Relaxed point defects in ZnMgO2 (Pna21)

Each is one defect in a periodic cell, named by the atoms that it adds and removes. Nearby atoms may have rearranged, and its site needn't be the most stable one. Unless it was free, the lattice is the bulk crystal's, which may come from another functional.

One interstitial O atom (Mg16O33Zn16, charge -1, atomic moments summing to 0.9 μB), loosely relaxed in r2SCAN:
65
Lattice="-5.644 -6.4945 5.1538 5.644 -6.4945 5.1538 -5.644 6.4945 5.1538" pbc="T T T"
Zn -0.54 -0.835 2.533
O -0.445 -4.138 4.427
O -3.258 -5.665 4.549
O -3.335 -2.44 4.52
O -0.433 -0.768 4.489
O 2.337 -5.646 4.596
O -3.248 0.728 4.56
Zn -5.162 -5.669 5.131
Mg -5.17 -2.428 5.138
Zn -5.165 0.822 5.084
Mg -5.136 4.062 5.08
Zn 0.458 -5.688 5.172
Zn -2.315 -4.027 5.242
Zn 3.274 -4.029 5.19
Mg 0.387 -2.46 5.205
Zn -2.338 2.376 5.168
Mg -2.262 -0.928 5.289
O -1.32 -2.542 6.272
O 0.442 -8.933 7.116
O -2.373 -7.342 7.139
O 3.238 -7.293 7.052
O -5.222 -5.713 7.11
O -5.152 -2.449 7.109
O -5.195 0.853 7.075
O -5.21 4.043 7.062
O 0.438 -5.622 7.158
O 3.342 -4.087 7.175
O -2.362 2.46 7.154
O -2.531 -4.28 7.255
O 0.712 -2.382 7.266
O -2.441 -0.62 7.297
Mg -0.568 -3.945 7.629
Mg -6.173 2.438 7.649
Zn -3.351 -8.939 7.742
Zn 2.343 -8.922 7.707
Zn -0.483 -7.284 7.725
Mg 2.332 -5.687 7.734
Mg -6.072 -4.075 7.73
Zn -3.215 -2.438 7.676
Zn -6.037 -0.797 7.729
Zn -0.501 -0.847 7.7
Mg -3.415 -5.844 7.805
Mg -3.386 0.939 7.789
O -0.468 -4.03 9.637
O -0.488 -10.528 9.707
O -3.349 -8.919 9.738
O -0.493 -7.321 9.712
O -6.092 -4.041 9.702
O -3.287 -2.423 9.687
O -6.097 -0.837 9.72
O -0.454 -0.813 9.705
O -3.3 -5.74 9.759
O -8.872 -2.432 9.78
Zn -2.357 -4.07 10.238
Mg -2.341 -0.792 10.225
Mg -2.349 -7.335 10.341
Zn -5.186 -5.68 10.334
Mg -5.142 -2.439 10.301
Mg -7.961 -0.789 10.329
O -2.391 -4.062 12.235
O -2.286 -7.258 12.304
O -5.185 -5.665 12.319
Mg -3.301 -5.672 12.88
Mg -6.145 -4.051 12.891
Zn -3.102 -8.91 12.967

One interstitial Mg atom (Mg17O32Zn16, charge +2), loosely relaxed in r2SCAN:
65
Lattice="-5.644 -6.4945 5.1538 5.644 -6.4945 5.1538 -5.644 6.4945 5.1538" pbc="T T T"
O 0.49 -2.467 2.021
Zn -0.408 -0.825 2.632
O -3.294 -5.695 4.588
O -3.324 -2.426 4.616
O -0.462 -0.811 4.628
O -3.294 0.797 4.617
O -0.458 -4.081 4.67
Mg -5.242 -2.437 5.047
Zn 0.525 -5.768 5.067
Zn -5.207 -5.719 5.126
Zn 3.266 -4.06 5.14
Zn -5.21 0.843 5.131
Zn -2.318 2.452 5.141
Zn -2.375 -4.049 5.169
Mg 0.483 -2.43 5.182
Mg -2.337 -0.828 5.179
Mg -5.073 4.032 5.234
O -5.398 -2.451 7.007
O -2.344 -7.272 7.109
O 0.597 -5.863 7.056
O -5.18 -5.672 7.109
O 3.194 -4.091 7.133
O -5.185 0.824 7.123
O -2.343 2.417 7.121
O 3.351 -7.309 7.185
O -2.303 -3.946 7.233
O 0.31 -2.451 7.197
O -2.296 -0.924 7.203
Mg -0.35 -4.313 7.471
Zn -3.624 -2.423 7.523
Zn -0.29 -0.575 7.546
Zn -3.251 -8.925 7.746
Zn -0.469 -7.373 7.705
Mg -3.295 -5.653 7.694
Mg -6.221 -4.094 7.677
Zn -6.214 -0.772 7.689
Mg -3.284 0.788 7.677
Zn 2.376 -8.922 7.765
Mg 2.38 -5.734 7.804
Mg -6.079 2.431 7.824
Mg -1.441 -2.445 8.537
O -0.505 -3.957 9.541
O -6.09 -4.02 9.637
O -3.172 -2.412 9.604
O -0.526 -0.949 9.606
O -3.26 0.798 9.638
O -0.492 -10.591 9.66
O -3.309 -8.917 9.733
O -0.501 -7.276 9.684
O -3.272 -5.682 9.657
O -8.917 -2.419 9.711
O -6.094 -0.865 9.66
Zn -5.153 -5.634 10.209
Mg -2.366 -7.303 10.29
Mg -5.098 -2.445 10.265
Mg -7.951 -0.822 10.294
Zn -2.367 -4.153 10.405
Mg -2.362 -0.726 10.405
O -5.072 -5.513 12.213
O -5.12 -2.461 12.243
O -2.452 -7.282 12.264
O -2.285 -4.048 12.338
Mg -6.132 -4.012 12.849
Zn -3.332 -8.934 12.893
Mg -3.263 -5.634 12.924

O in place of one Mg atom (Mg15O33Zn16, charge +2), loosely relaxed in r2SCAN:
64
Lattice="-5.644 -6.4945 5.1538 5.644 -6.4945 5.1538 -5.644 6.4945 5.1538" pbc="T T T"
O 0.458 -2.434 1.967
Zn -0.469 -0.804 2.576
O -3.06 -2.415 4.498
O -3.266 0.818 4.539
O -3.287 -5.722 4.563
O 2.311 -5.723 4.558
O -0.487 -4.068 4.574
O -0.433 -0.788 4.561
Zn -5.165 -5.713 5.146
Zn -2.379 -4.086 5.146
Zn -2.29 2.458 5.126
Zn 0.456 -5.685 5.172
Zn 3.223 -4.082 5.15
Mg 0.449 -2.435 5.163
Mg -2.291 -0.757 5.153
Zn -5.048 0.953 5.238
Mg -5.168 4.058 5.152
O -5.313 -2.172 5.384
O -5.302 -2.249 6.818
O 3.286 -7.301 7.109
O -5.156 -5.671 7.126
O -2.374 -4.088 7.138
O 3.252 -4.071 7.131
O 0.435 -2.461 7.139
O -2.358 -0.76 7.114
O -2.337 2.43 7.11
O -2.317 -7.317 7.178
O 0.453 -5.707 7.187
O -5.177 0.879 7.175
Zn -0.435 -7.359 7.59
Mg -6.164 -4.088 7.607
Zn -3.31 -8.956 7.724
Zn 2.36 -8.927 7.741
Mg -3.302 -5.706 7.748
Mg 2.339 -5.698 7.721
Mg -0.496 -4.081 7.733
Zn -3.103 -2.414 7.714
Zn -0.439 -0.787 7.7
Mg -3.295 0.841 7.749
Zn -6.233 -0.617 7.792
Mg -6.156 2.49 7.755
O -6.069 -4.01 9.579
O -0.601 -10.735 9.7
O -3.326 -8.946 9.715
O -3.229 -5.729 9.716
O -0.467 -4.079 9.71
O -8.939 -2.437 9.741
O -3.291 -2.43 9.651
O -6.115 -0.844 9.719
O -0.467 -0.831 9.686
O -0.336 -7.508 10.067
Zn -5.144 -5.641 10.27
Zn -2.36 -4.066 10.316
Mg -5.136 -2.448 10.286
Mg -7.994 -0.834 10.333
Mg -2.334 -0.813 10.295
Mg -2.426 -7.375 10.379
O -2.41 -7.302 12.322
O -5.188 -5.644 12.26
O -2.373 -4.073 12.293
O -5.145 -2.469 12.264
Zn -3.333 -8.962 12.922
Mg -3.344 -5.67 12.897
Mg -6.127 -4.05 12.901

O in place of one Mg atom (Mg15O33Zn16, charge -2), loosely relaxed in r2SCAN:
64
Lattice="-5.644 -6.4945 5.1538 5.644 -6.4945 5.1538 -5.644 6.4945 5.1538" pbc="T T T"
O 0.462 -2.427 2.015
Zn -0.486 -0.784 2.607
O -3.035 -2.38 4.462
O -0.443 -4.03 4.576
O -0.455 -0.76 4.588
O -3.275 0.83 4.567
Zn -2.407 -4.022 5.136
Zn -5.063 -5.719 5.187
Zn 0.389 -5.693 5.199
Zn 3.01 -4.046 5.24
Mg 0.415 -2.391 5.173
Mg -2.34 -0.78 5.167
Zn -5.171 0.777 5.155
Zn -2.335 2.451 5.16
Mg -5.138 4.039 5.201
O 3.304 -7.24 7.114
O -2.326 -4.067 7.143
O 0.462 -2.425 7.14
O -2.31 -0.74 7.142
O -2.341 2.482 7.129
O -2.372 -7.283 7.15
O -5.151 -5.66 7.157
O 0.485 -5.647 7.168
O 3.266 -4.042 7.179
O -5.146 0.884 7.151
Zn 2.289 -8.913 7.734
Mg -6.118 -4.037 7.689
O -5.138 -2.407 7.709
Zn -3.231 -2.403 7.705
Zn -6.093 -0.758 7.699
Zn -3.284 -8.909 7.755
Zn -0.412 -7.364 7.757
Mg -3.281 -5.66 7.758
Mg 2.336 -5.68 7.764
Mg -0.47 -4.052 7.754
Zn -0.433 -0.755 7.781
Mg -3.274 0.861 7.754
Mg -6.134 2.46 7.773
O -1.047 -11.169 9.52
O -0.564 -7.146 9.643
O 0.229 -10.285 9.672
O -3.361 -8.868 9.747
O -3.287 -5.666 9.718
O -6.139 -4.093 9.688
O -0.421 -4.023 9.711
O -8.934 -2.412 9.738
O -3.151 -2.4 9.736
O -6.165 -0.776 9.727
O -3.401 0.75 9.71
O -8.844 0.756 9.706
O -0.399 -0.867 9.752
Mg -5.113 -2.415 10.008
Mg -2.323 -7.292 10.303
Zn -5.155 -5.64 10.339
Zn -2.303 -4.05 10.322
Mg -2.286 -0.759 10.308
Mg -7.963 -0.833 10.355
O -5.16 -2.414 12.073
O -2.356 -7.276 12.272
O -5.138 -5.637 12.314
O -2.332 -4.072 12.297
Zn -3.298 -8.879 12.916
Mg -3.28 -5.657 12.904
Mg -6.064 -3.972 12.9

O in place of one Mg atom (Mg15O33Zn16, charge -4), loosely relaxed in r2SCAN:
64
Lattice="-5.644 -6.4945 5.1538 5.644 -6.4945 5.1538 -5.644 6.4945 5.1538" pbc="T T T"
O 0.441 -2.438 2.006
Zn -0.692 -0.898 2.724
O -1.955 -2.396 3.59
O -3.311 -5.665 4.562
O -3.301 0.715 4.576
O -0.445 -4.13 4.724
O -0.439 -0.715 4.75
Zn -2.473 -3.89 5.138
Mg -2.436 -1.053 5.114
Zn 0.475 -5.726 5.233
Zn -5.216 -5.625 5.193
Zn 3.217 -4.07 5.174
Mg 0.378 -2.423 5.169
Zn -5.22 0.759 5.185
Zn -2.406 2.377 5.177
Mg -5.178 4.057 5.208
O -3.671 -2.477 5.556
O 3.249 -7.106 6.852
O -2.41 -7.334 7.143
O 0.443 -2.443 7.143
O -5.248 -5.728 7.194
O 0.483 -5.703 7.206
O 3.219 -4.06 7.185
O -2.345 -0.695 7.215
O -5.279 0.949 7.185
O -2.383 2.467 7.15
O -2.332 -4.193 7.298
Zn 2.37 -8.912 7.365
Zn -3.42 -2.461 7.483
Mg -3.368 -5.738 7.749
Mg -6.183 -4.088 7.734
Mg -0.478 -4.089 7.715
Zn -0.482 -0.771 7.706
Mg -3.381 0.868 7.685
Zn -3.351 -8.931 7.781
Zn -0.46 -7.372 7.764
Mg 2.324 -5.701 7.757
Zn -6.163 -0.706 7.758
O -5.336 -2.402 7.896
Mg -6.368 2.612 7.898
O -3.372 0.825 9.628
O -0.663 -10.722 9.665
O -0.64 -7.145 9.651
O -3.353 -5.748 9.694
O -6.211 -4.121 9.745
O -0.385 -4.026 9.672
O -3.231 -2.428 9.719
O -0.402 -0.844 9.694
O -3.382 -8.917 9.767
O -8.954 -2.427 9.763
O -6.221 -0.74 9.809
Mg -5.196 -2.425 9.977
Zn -2.322 -4.105 10.117
Mg -2.319 -0.76 10.083
Mg -2.385 -7.326 10.337
Zn -5.172 -5.615 10.396
Mg -8.044 -0.78 10.352
O -2.4 -4.235 12.071
O -5.188 -2.446 12.112
O -2.427 -7.303 12.311
O -5.181 -5.609 12.371
Zn -3.334 -8.925 12.932
Mg -3.334 -5.676 12.904
Mg -6.136 -3.985 12.927

O in place of one Mg atom (Mg15O33Zn16, charge +1, atomic moments summing to 0.9 μB), loosely relaxed in r2SCAN:
64
Lattice="-5.644 -6.4945 5.1538 5.644 -6.4945 5.1538 -5.644 6.4945 5.1538" pbc="T T T"
O 0.459 -2.434 1.974
Zn -0.475 -0.795 2.573
O -3.035 -2.429 4.492
O -3.26 0.814 4.533
O -3.282 -5.736 4.552
O 2.31 -5.731 4.556
O -0.475 -4.072 4.583
O -0.438 -0.791 4.558
Zn -5.165 -5.741 5.146
Zn 3.231 -4.083 5.148
Zn -2.285 2.449 5.114
Zn 0.458 -5.689 5.178
Zn -2.385 -4.103 5.159
Mg 0.452 -2.434 5.154
Mg -2.302 -0.77 5.152
Zn -5.061 0.92 5.226
Mg -5.168 4.039 5.157
O -5.319 -2.129 5.39
O -5.274 -2.229 6.882
O 3.287 -7.293 7.096
O -5.152 -5.666 7.131
O 3.252 -4.06 7.133
O 0.438 -2.46 7.125
O -2.358 -0.758 7.115
O -2.332 2.437 7.104
O -2.31 -7.308 7.183
O 0.451 -5.709 7.197
O -2.381 -4.079 7.151
O -5.168 0.89 7.18
Zn -0.426 -7.366 7.645
Mg -6.15 -4.055 7.57
Zn -3.304 -8.952 7.724
Zn 2.359 -8.927 7.738
Mg 2.345 -5.69 7.717
Mg -0.497 -4.073 7.727
Zn -3.174 -2.402 7.687
Zn -0.446 -0.79 7.712
Mg -3.289 0.848 7.749
Mg -3.303 -5.701 7.751
Zn -6.213 -0.623 7.795
Mg -6.153 2.486 7.767
O -6.066 -4.008 9.556
O -3.304 -2.437 9.646
O -0.601 -10.77 9.69
O -3.322 -8.939 9.712
O -3.233 -5.731 9.714
O -0.465 -4.087 9.701
O -8.941 -2.437 9.746
O -0.476 -0.872 9.693
O -6.12 -0.848 9.731
O -0.372 -7.427 10.052
Zn -5.155 -5.641 10.262
Zn -2.358 -4.065 10.308
Mg -5.143 -2.454 10.294
Mg -7.993 -0.838 10.337
Mg -2.34 -0.823 10.282
Mg -2.412 -7.371 10.379
O -2.402 -7.296 12.324
O -5.183 -5.648 12.252
O -2.359 -4.076 12.284
O -5.159 -2.476 12.268
Zn -3.334 -8.946 12.921
Mg -3.339 -5.665 12.888
Mg -6.125 -4.06 12.921

O in place of one Mg atom (Mg15O33Zn16, charge -1, atomic moments summing to 0.9 μB), loosely relaxed in r2SCAN:
64
Lattice="-5.644 -6.4945 5.1538 5.644 -6.4945 5.1538 -5.644 6.4945 5.1538" pbc="T T T"
O 0.461 -2.432 1.991
Zn -0.477 -0.81 2.638
O -3.11 -2.434 4.442
O -3.279 -5.705 4.55
O -0.433 -4.037 4.563
O -0.47 -0.803 4.612
O -3.28 0.815 4.58
Zn -2.368 -4.037 5.14
Zn -5.176 0.773 5.15
Zn -5.079 -5.814 5.239
Zn 0.454 -5.684 5.169
Zn 3.088 -4.081 5.224
Mg 0.452 -2.416 5.181
Mg -2.371 -0.823 5.152
Zn -2.361 2.442 5.199
Mg -5.16 4.037 5.174
O -2.378 -7.288 7.132
O 3.314 -7.251 7.132
O 0.506 -5.642 7.14
O -2.326 -4.089 7.135
O -2.329 -0.782 7.122
O -5.157 0.86 7.14
O -5.156 -5.669 7.178
O 3.287 -4.068 7.164
O 0.473 -2.435 7.152
O -2.332 2.453 7.19
Zn -3.293 -8.911 7.743
Zn 2.295 -8.918 7.684
Zn -0.419 -7.343 7.686
Mg -6.128 -4.062 7.75
Mg -0.469 -4.066 7.745
O -5.15 -2.43 7.744
Zn -3.236 -2.437 7.714
Zn -6.104 -0.777 7.699
Zn -0.458 -0.784 7.748
Mg -3.289 0.818 7.722
Mg -3.28 -5.673 7.778
Mg 2.342 -5.686 7.775
Mg -6.131 2.45 7.754
O -0.564 -7.154 9.595
O -0.675 -10.877 9.668
O 0.039 -9.605 9.684
O -3.321 -8.917 9.741
O -3.308 -5.703 9.74
O -6.162 -4.113 9.735
O -0.436 -4.044 9.706
O -8.939 -2.413 9.745
O -3.166 -2.438 9.738
O -0.448 -0.841 9.739
O -6.161 -0.743 9.724
O -3.296 0.759 9.69
Mg -5.134 -2.42 9.982
Mg -2.32 -7.322 10.305
Zn -2.321 -4.085 10.326
Mg -7.974 -0.81 10.332
Mg -2.317 -0.82 10.332
Zn -5.18 -5.669 10.362
O -5.151 -2.396 12.033
O -2.362 -7.294 12.275
O -2.337 -4.083 12.301
O -5.164 -5.63 12.354
Mg -6.064 -3.935 12.829
Zn -3.281 -8.913 12.917
Mg -3.286 -5.675 12.886

O in place of one Mg atom (Mg15O33Zn16, charge -3, atomic moments summing to 0.9 μB), relaxed in r2SCAN:
64
Lattice="-5.644 -6.4945 5.1538 5.644 -6.4945 5.1538 -5.644 6.4945 5.1538" pbc="T T T"
O 0.39 -2.435 2.041
Zn -0.613 -0.824 2.684
O -2.245 -2.459 3.828
O -3.31 -5.662 4.552
O -3.31 0.737 4.573
O -0.428 -4.116 4.695
O -0.467 -0.745 4.669
Zn 0.473 -5.729 5.217
Zn -5.21 -5.616 5.171
Zn 3.23 -4.059 5.16
Zn -2.456 -3.952 5.183
Mg 0.4 -2.421 5.167
Mg -2.444 -0.967 5.169
Zn -5.222 0.765 5.182
Zn -2.405 2.394 5.165
Mg -5.186 4.054 5.224
O -3.719 -2.46 5.576
O 3.278 -7.189 6.941
O -2.416 -7.328 7.128
O 0.439 -2.436 7.136
O -2.4 2.465 7.141
O -5.219 -5.695 7.171
O 0.488 -5.71 7.189
O -2.317 -4.17 7.242
O 3.224 -4.068 7.172
O -2.331 -0.706 7.201
O -5.26 0.934 7.183
Zn 2.318 -8.932 7.411
Zn -3.341 -2.445 7.581
Mg -3.346 -5.723 7.746
Mg -6.175 -4.066 7.701
Mg -0.459 -4.092 7.721
Zn -0.463 -0.772 7.741
Zn -6.167 -0.72 7.735
Mg -3.368 0.862 7.713
Zn -3.358 -8.925 7.767
Zn -0.47 -7.373 7.755
Mg 2.331 -5.713 7.754
O -5.27 -2.397 7.803
Mg -6.332 2.544 7.89
O -0.647 -10.706 9.649
O -0.627 -7.145 9.643
O -3.355 -5.734 9.695
O -6.21 -4.107 9.706
O -0.401 -4.023 9.676
O -3.219 -2.428 9.696
O -0.409 -0.841 9.718
O -3.349 0.802 9.661
O -3.372 -8.912 9.75
O -8.969 -2.425 9.756
O -6.214 -0.752 9.771
Mg -5.19 -2.426 9.975
Zn -2.32 -4.109 10.152
Mg -2.31 -0.773 10.155
Mg -2.376 -7.324 10.325
Mg -8.041 -0.787 10.333
Zn -5.2 -5.63 10.357
O -2.391 -4.189 12.106
O -5.208 -2.448 12.088
O -2.426 -7.301 12.302
O -5.19 -5.617 12.334
Zn -3.335 -8.931 12.923
Mg -3.339 -5.669 12.888
Mg -6.151 -3.991 12.905

O in place of one Zn atom (Mg16O33Zn15, charge +2), loosely relaxed in r2SCAN:
64
Lattice="-5.644 -6.4945 5.1538 5.644 -6.4945 5.1538 -5.644 6.4945 5.1538" pbc="T T T"
O 0.481 -2.478 1.982
Zn -0.613 -1.062 2.624
O 2.327 -5.683 4.544
O -0.475 -4.036 4.55
O -0.456 -0.81 4.526
O -3.246 -5.659 4.633
O -3.261 -2.398 4.559
O -3.288 0.8 4.563
Zn 0.448 -5.685 5.163
Zn 3.228 -4.067 5.151
Zn -2.323 -3.99 5.176
Mg -5.112 -2.385 5.164
Mg 0.487 -2.429 5.168
Mg -2.325 -0.787 5.175
Zn -5.174 0.81 5.154
Zn -2.334 2.415 5.152
Mg -5.117 4.015 5.168
O -5.086 -5.656 5.398
O -5.1 -5.633 6.704
O 0.459 -8.964 7.131
O -2.36 -7.314 7.129
O 3.271 -7.276 7.12
O 0.446 -5.665 7.148
O 3.261 -4.078 7.129
O -2.34 -4.04 7.145
O -5.146 -2.432 7.122
O 0.467 -2.42 7.137
O -2.319 -0.79 7.148
O -5.164 0.811 7.132
O -2.337 2.421 7.145
Zn 2.335 -8.945 7.725
Zn -0.455 -7.315 7.727
Mg -3.158 -5.676 7.725
Mg -0.471 -4.036 7.744
Mg -6.199 -3.938 7.688
Zn -6.107 -0.799 7.732
Mg -3.305 0.814 7.726
Mg -6.132 2.387 7.728
Zn -3.268 -8.949 7.75
Mg 2.307 -5.675 7.751
Zn -3.269 -2.41 7.76
Zn -0.445 -0.79 7.756
O -6.092 -4.073 9.628
O -3.29 -8.913 9.73
O -0.476 -7.316 9.711
O -3.308 -5.694 9.658
O -0.48 -4.051 9.717
O -8.918 -2.448 9.716
O -3.284 -2.421 9.737
O -0.491 -0.899 9.707
O -6.119 -0.827 9.719
O -0.535 -10.463 9.756
Mg -2.338 -7.295 10.322
Zn -5.176 -5.675 10.312
Zn -2.363 -4.059 10.318
Mg -5.162 -2.45 10.301
Mg -7.967 -0.872 10.328
Mg -2.375 -0.784 10.307
O -2.363 -7.275 12.303
O -5.183 -5.678 12.29
O -2.366 -4.087 12.317
Zn -3.289 -8.919 12.886
Mg -3.338 -5.684 12.901
Mg -6.124 -4.079 12.901

O in place of one Zn atom (Mg16O33Zn15, charge -2), loosely relaxed in r2SCAN:
64
Lattice="-5.644 -6.4945 5.1538 5.644 -6.4945 5.1538 -5.644 6.4945 5.1538" pbc="T T T"
O 0.49 -2.515 2.05
Zn -0.458 -0.801 2.489
O -3.292 0.832 4.541
O 2.353 -5.696 4.576
O -0.433 -4.038 4.565
O -3.291 -2.417 4.58
O -0.496 -0.851 4.594
Mg 0.503 -2.43 5.091
Mg -2.358 -0.795 5.091
Zn 0.455 -5.67 5.175
Zn -2.365 -4.067 5.171
Zn 3.346 -4.058 5.15
Mg -5.152 -2.451 5.165
Zn -5.159 0.839 5.193
Zn -2.36 2.457 5.165
Mg -5.145 4.135 5.229
O 0.503 -2.451 7.047
O -2.396 -0.764 7.05
O 0.46 -8.933 7.127
O -2.336 -7.295 7.129
O -5.159 -2.425 7.143
O -2.352 2.408 7.142
O 3.215 -7.302 7.204
O 0.451 -5.644 7.171
O 3.28 -4.062 7.156
O -2.315 -4.021 7.181
O -5.171 0.818 7.182
Zn -0.437 -0.741 7.431
O -5.148 -5.652 7.664
Mg -3.262 -5.659 7.721
Mg 2.323 -5.657 7.736
Mg -6.127 -4.037 7.714
Zn 2.33 -8.963 7.758
Zn -3.257 -8.935 7.755
Zn -0.456 -7.31 7.759
Mg -0.452 -3.997 7.768
Zn -3.265 -2.389 7.763
Zn -6.116 -0.814 7.766
Mg -3.302 0.816 7.758
Mg -6.149 2.408 7.769
O -0.74 -1.272 9.29
O -0.559 -10.346 9.63
O -8.682 0.826 9.608
O -3.279 -8.885 9.726
O -0.418 -7.284 9.743
O -3.159 -5.676 9.712
O -6.155 -3.959 9.707
O -0.403 -4.026 9.743
O -8.945 -2.399 9.726
O -6.088 -0.827 9.747
O -3.307 -2.387 9.754
Zn -5.141 -5.652 10.034
Mg -2.292 -7.309 10.309
Zn -2.316 -4.01 10.291
Mg -5.158 -2.426 10.329
Mg -7.984 -0.78 10.302
Mg -2.301 -0.771 10.38
O -0.258 -0.446 10.513
O -5.138 -5.621 12.144
O -2.34 -7.299 12.27
O -2.342 -4.05 12.272
Zn -3.295 -8.914 12.888
Mg -3.312 -5.669 12.879
Mg -6.108 -4.077 12.898

O in place of one Zn atom (Mg16O33Zn15, charge -4), loosely relaxed in r2SCAN:
64
Lattice="-5.644 -6.4945 5.1538 5.644 -6.4945 5.1538 -5.644 6.4945 5.1538" pbc="T T T"
O 0.366 -2.539 2.038
Zn -0.551 -0.907 2.642
O -3.263 -2.498 4.508
O 2.305 -5.674 4.58
O -0.345 -3.997 4.625
O -3.275 0.82 4.579
O -0.605 -0.934 4.665
Zn -2.261 -4.194 4.851
Zn 0.421 -5.726 5.142
Zn 3.261 -4.034 5.19
Mg 0.497 -2.392 5.212
Mg -2.449 -0.859 5.184
Zn -5.188 0.722 5.21
Zn -2.494 2.548 5.178
Mg -5.21 4.101 5.229
Mg -4.782 -3.435 5.388
O -3.648 -5.148 5.718
O 0.407 -8.976 7.139
O 0.439 -5.662 7.134
O -2.417 -0.753 7.134
O -2.431 2.425 7.138
O -2.416 -7.268 7.159
O 3.218 -7.256 7.165
O 3.193 -4.077 7.206
O -5.227 -2.559 7.162
O 0.455 -2.419 7.154
O -5.196 0.758 7.191
Mg -3.407 -5.581 7.624
Zn -3.363 -8.912 7.686
Zn 2.293 -8.95 7.673
Zn -0.505 -7.334 7.716
Mg 2.274 -5.687 7.78
O -2.317 -3.954 7.822
Mg -0.419 -4.032 7.798
Zn -3.382 -2.329 7.8
Zn -6.299 -0.791 7.815
Zn -0.467 -0.731 7.802
Mg -3.352 0.833 7.776
Mg -6.349 2.257 7.786
O -5.32 -5.71 7.903
Mg -6.26 -4.056 7.871
O -7.815 0.856 8.663
O -0.659 -10.518 9.606
O -0.404 -7.297 9.635
O -3.361 -8.943 9.652
O -0.25 -4.076 9.739
O -0.624 -1 9.68
O -6.263 -3.953 9.82
O -3.452 -2.259 9.764
O -8.985 -2.229 9.765
O -6.194 -0.852 9.827
O -3.252 -5.75 9.925
Zn -2.298 -3.936 9.936
Mg -2.242 -7.434 10.104
Zn -5.272 -5.705 10.063
Mg -8.191 -0.388 10.226
Mg -5.254 -2.417 10.368
Mg -2.369 -0.765 10.351
O -2.35 -3.839 11.915
O -2.353 -7.519 12.016
O -5.193 -5.674 12.166
Mg -3.198 -5.665 12.168
Zn -3.333 -8.878 12.939
Mg -6.168 -4.11 12.868

O in place of one Zn atom (Mg16O33Zn15, charge +1, atomic moments summing to 0.9 μB), loosely relaxed in r2SCAN:
64
Lattice="-5.644 -6.4945 5.1538 5.644 -6.4945 5.1538 -5.644 6.4945 5.1538" pbc="T T T"
O 0.477 -2.469 1.974
Zn -0.557 -0.967 2.585
O 2.322 -5.688 4.535
O -0.462 -4.03 4.543
O -0.462 -0.804 4.522
O -3.147 -5.672 4.582
O -3.275 -2.4 4.555
O -3.288 0.8 4.556
Zn -2.333 2.416 5.143
Zn 0.447 -5.684 5.16
Zn 3.214 -4.066 5.158
Zn -2.315 -3.981 5.184
Mg -5.123 -2.395 5.169
Mg 0.483 -2.42 5.155
Mg -2.329 -0.793 5.157
Zn -5.178 0.813 5.154
Mg -5.122 4.024 5.166
O -5.044 -5.707 5.573
O -5.134 -5.678 6.958
O 0.458 -8.964 7.115
O -2.352 -7.313 7.129
O 3.269 -7.275 7.125
O 0.453 -5.666 7.147
O 3.269 -4.078 7.137
O -5.155 -2.435 7.126
O 0.465 -2.425 7.123
O -2.337 -0.789 7.125
O -5.173 0.819 7.137
O -2.342 2.418 7.131
O -2.338 -4.047 7.152
Zn -3.274 -8.946 7.745
Zn 2.338 -8.941 7.723
Zn -0.455 -7.318 7.732
Mg -3.199 -5.681 7.715
Mg 2.313 -5.673 7.748
Mg -6.168 -3.987 7.676
Mg -0.468 -4.036 7.74
Zn -6.112 -0.803 7.73
Zn -0.456 -0.788 7.739
Mg -3.308 0.813 7.718
Mg -6.133 2.409 7.727
Zn -3.271 -2.413 7.755
O -6.093 -4.072 9.632
O -0.572 -10.413 9.712
O -3.302 -8.901 9.723
O -0.468 -7.314 9.717
O -3.299 -5.692 9.663
O -0.467 -4.047 9.709
O -8.921 -2.445 9.71
O -3.292 -2.419 9.734
O -0.545 -0.949 9.689
O -6.114 -0.835 9.717
Mg -2.334 -7.298 10.307
Zn -5.17 -5.677 10.307
Zn -2.354 -4.055 10.308
Mg -5.162 -2.453 10.291
Mg -7.959 -0.881 10.331
Mg -2.39 -0.784 10.317
O -2.364 -7.274 12.286
O -5.179 -5.669 12.284
O -2.363 -4.081 12.305
Zn -3.291 -8.918 12.878
Mg -3.335 -5.68 12.882
Mg -6.128 -4.078 12.89

O in place of one Zn atom (Mg16O33Zn15, charge -1, atomic moments summing to 0.9 μB), loosely relaxed in r2SCAN:
64
Lattice="-5.644 -6.4945 5.1538 5.644 -6.4945 5.1538 -5.644 6.4945 5.1538" pbc="T T T"
O 0.461 -2.479 2.013
Zn -0.461 -0.813 2.574
O -3.293 0.814 4.544
O 2.337 -5.671 4.557
O -0.46 -4.041 4.564
O -3.291 -2.414 4.573
O -0.507 -0.86 4.637
Zn 3.329 -4.04 5.141
Mg -5.16 -2.463 5.15
Mg 0.487 -2.445 5.135
Mg -2.372 -0.803 5.14
Zn 0.448 -5.669 5.171
Zn -2.385 -4.074 5.154
Zn -5.176 0.822 5.168
Zn -2.352 2.442 5.156
Mg -5.092 4.053 5.212
O -5.685 6.259 5.31
O 0.483 -8.929 7.118
O -2.339 -7.302 7.123
O 3.277 -7.295 7.141
O 3.279 -4.068 7.144
O -5.167 -2.433 7.128
O 0.478 -2.448 7.106
O -2.382 -0.778 7.113
O -2.365 2.424 7.132
O 0.469 -5.664 7.163
O -2.326 -4.047 7.158
O -5.176 0.83 7.158
Zn -0.444 -0.753 7.427
Zn 2.353 -8.94 7.747
O -5.16 -5.665 7.699
Mg -3.263 -5.676 7.729
Mg 2.34 -5.67 7.734
Mg -6.136 -4.036 7.721
Mg -0.466 -4.04 7.748
Zn -3.286 -2.431 7.74
Zn -6.111 -0.81 7.743
Mg -3.312 0.831 7.743
Zn -3.273 -8.926 7.755
Zn -0.457 -7.32 7.753
Mg -6.147 2.418 7.761
O -0.638 -1.124 9.467
O -0.561 -10.382 9.623
O -8.754 0.805 9.63
O -3.309 -8.886 9.726
O -0.433 -7.301 9.734
O -3.167 -5.679 9.721
O -6.144 -3.959 9.715
O -0.419 -4.021 9.719
O -8.922 -2.41 9.713
O -3.283 -2.395 9.731
O -6.088 -0.82 9.728
Zn -5.141 -5.649 10.043
Mg -2.303 -7.316 10.311
Zn -2.32 -4.027 10.31
Mg -5.148 -2.418 10.318
Mg -7.974 -0.797 10.301
Mg -2.385 -0.757 10.339
O -5.155 -5.634 12.161
O -2.347 -7.297 12.275
O -2.347 -4.056 12.289
Zn -3.282 -8.922 12.88
Mg -3.324 -5.674 12.871
Mg -6.116 -4.064 12.875
